Relaxed point defects in AuZn (Pm-3m)

Each is one defect in a periodic cell, named by the atoms that it adds and removes. Nearby atoms may have rearranged, and its site needn't be the most stable one. Unless it was free, the lattice is the bulk crystal's, which may come from another functional.

One Au vacancy (Au26Zn27), relaxed in r2SCAN:
53
Lattice="9.4442 0 0 0 9.4442 0 0 0 9.4442" pbc="T T T"
Au 3.186 0 0
Au 6.258 0 0
Au 3.106 3.106 0
Au 6.338 3.106 0
Au 0 3.186 0
Au 0 6.258 0
Au 3.106 6.338 0
Au 6.338 6.338 0
Zn 1.46 1.46 1.46
Zn 7.984 1.46 1.46
Zn 4.722 4.722 1.521
Zn 1.46 7.984 1.46
Zn 7.984 7.984 1.46
Zn 4.722 1.597 1.597
Zn 1.597 4.722 1.597
Zn 7.848 4.722 1.597
Zn 4.722 7.848 1.597
Au 3.106 0 3.106
Au 6.338 0 3.106
Au 0 3.106 3.106
Au 3.148 3.148 3.148
Au 6.296 3.148 3.148
Au 0 6.338 3.106
Au 3.148 6.296 3.148
Au 6.296 6.296 3.148
Au 0 0 3.186
Zn 4.722 1.521 4.722
Zn 1.597 1.597 4.722
Zn 7.848 1.597 4.722
Zn 1.521 4.722 4.722
Zn 4.722 4.722 4.722
Zn 7.923 4.722 4.722
Zn 1.597 7.848 4.722
Zn 7.848 7.848 4.722
Zn 4.722 7.923 4.722
Au 0 0 6.258
Au 3.106 0 6.338
Au 6.338 0 6.338
Au 0 3.106 6.338
Au 3.148 3.148 6.296
Au 6.296 3.148 6.296
Au 0 6.338 6.338
Au 3.148 6.296 6.296
Au 6.296 6.296 6.296
Zn 4.722 1.597 7.848
Zn 1.597 4.722 7.848
Zn 7.848 4.722 7.848
Zn 4.722 7.848 7.848
Zn 4.722 4.722 7.923
Zn 1.46 1.46 7.984
Zn 7.984 1.46 7.984
Zn 1.46 7.984 7.984
Zn 7.984 7.984 7.984

One Zn vacancy (Au27Zn26), relaxed in r2SCAN:
53
Lattice="9.4442 0 0 0 9.4442 0 0 0 9.4442" pbc="T T T"
Au 6.296 6.296 0.002
Au 0.07 0.07 0.07
Au 3.078 0.07 0.07
Au 0.07 3.078 0.07
Au 3.078 3.078 0.07
Zn 4.741 1.574 1.574
Zn 7.851 1.574 1.574
Zn 1.574 4.741 1.574
Zn 4.698 4.698 1.574
Zn 7.895 4.698 1.574
Zn 1.574 7.851 1.574
Zn 4.698 7.895 1.574
Zn 7.895 7.895 1.574
Au 0.07 0.07 3.078
Au 3.078 0.07 3.078
Au 0.07 3.078 3.078
Au 3.078 3.078 3.078
Au 6.296 6.296 3.146
Au 6.296 3.162 3.162
Au 3.162 6.296 3.162
Au 9.43 6.296 3.162
Au 6.296 9.43 3.162
Zn 1.574 1.574 4.741
Zn 4.698 1.574 4.698
Zn 7.895 1.574 4.698
Zn 1.574 4.698 4.698
Zn 4.705 4.705 4.705
Zn 7.888 4.705 4.705
Zn 1.574 7.895 4.698
Zn 4.705 7.888 4.705
Zn 7.888 7.888 4.705
Au 6.296 0.002 6.296
Au 6.296 3.146 6.296
Au 3.162 3.162 6.296
Au 9.43 3.162 6.296
Au 0.002 6.296 6.296
Au 3.146 6.296 6.296
Au 6.296 6.296 6.296
Au 3.162 9.43 6.296
Au 9.43 9.43 6.296
Zn 1.574 1.574 7.851
Zn 4.698 1.574 7.895
Zn 7.895 1.574 7.895
Zn 1.574 4.698 7.895
Zn 4.705 4.705 7.888
Zn 7.888 4.705 7.888
Zn 1.574 7.895 7.895
Zn 4.705 7.888 7.888
Zn 7.888 7.888 7.888
Au 6.296 3.162 9.43
Au 3.162 6.296 9.43
Au 9.43 6.296 9.43
Au 6.296 9.43 9.43
